Relaxed surfaces of PrPtSb (P-6m2)

Miller indices refer to the conventional cell with roughly a = 4.5 Å, c = 4.2 Å. A slab's termination, or an adsorbate's site, needn't be the most stable one. Unless it was free, the lattice is the bulk crystal's, which may come from another functional.

A (10-11) slab (3 Pr, 3 Pt and 3 Sb atoms), relaxed in RPBE with the first 5 atoms held:
9
Lattice="4.5978 0 0 2.2989 5.8119 0 0 0 22.3279" pbc="T T F"
Pt 2.299 0.717 7.043
Sb 2.299 5.219 7.082
Pr 4.598 2.815 7.204
Pt 2.299 3.717 9.431
Pr 2.299 0.356 9.914
Sb 4.598 2.771 10.439
Pt 4.598 0.85 12.279
Pr 2.299 3.524 12.656
Sb 2.299 0.131 13.45

A (10-11) slab (3 Pr, 3 Pt and 3 Sb atoms), relaxed in RPBE with the first 5 atoms held:
9
Lattice="4.5978 0 0 2.2989 5.8119 0 0 0 22.3279" pbc="T T F"
Sb 2.299 0.151 6.406
Pr 2.299 3.541 7.195
Pt 4.598 0.882 7.58
Sb 4.598 2.807 9.431
Pr 2.299 0.356 9.914
Pt 2.299 3.771 10.53
Pr 4.598 2.888 12.64
Pt 2.299 0.778 12.783
Sb 2.299 5.298 12.826

A (10-11) slab with H added as an adsorbate (1 H, 6 Pr, 6 Pt and 6 Sb atoms), relaxed in RPBE with the first 10 atoms held:
19
Lattice="2.2989 5.8119 0 -6.8967 5.8119 0 0 0 22.3279" pbc="T T F"
Sb -4.598 5.963 6.406
Sb 0 5.963 6.406
Pr -2.299 3.541 7.195
Pr -4.598 9.353 7.195
Pt 0 0.882 7.58
Pt -2.299 6.694 7.58
Sb 0 2.807 9.431
Sb -2.299 8.619 9.431
Pr -4.598 6.168 9.914
Pr 0 6.168 9.914
Pt -4.609 9.688 10.379
Pt -2.29 3.783 10.454
Pr 0.062 2.977 12.641
Pr -2.351 8.79 12.639
Sb -2.322 5.3 12.724
Sb -4.582 11.203 12.666
Pt -0.029 6.666 12.753
Pt -4.58 6.639 13.002
H -4.597 8.155 13.714

A (10-11) slab with H added as an adsorbate (1 H, 6 Pr, 6 Pt and 6 Sb atoms), relaxed in RPBE with the first 10 atoms held:
19
Lattice="2.2989 5.8119 0 -6.8967 5.8119 0 0 0 22.3279" pbc="T T F"
Pt -4.598 6.529 7.043
Pt 0 6.529 7.043
Sb -2.299 5.219 7.082
Sb -4.598 11.031 7.082
Pr 0 2.815 7.204
Pr -2.299 8.627 7.204
Pt -2.299 3.717 9.431
Pt -4.598 9.529 9.431
Pr -4.598 6.168 9.914
Pr 0 6.168 9.914
Sb 0.001 2.731 10.396
Sb -2.299 8.599 10.457
Pt -2.304 6.755 12.356
Pt 0.031 1.208 12.62
Pr -2.262 3.523 12.7
Pr -4.64 9.396 12.663
Sb -4.582 5.836 13.34
Sb -0.001 5.884 13.327
H 0.006 2.572 13.587
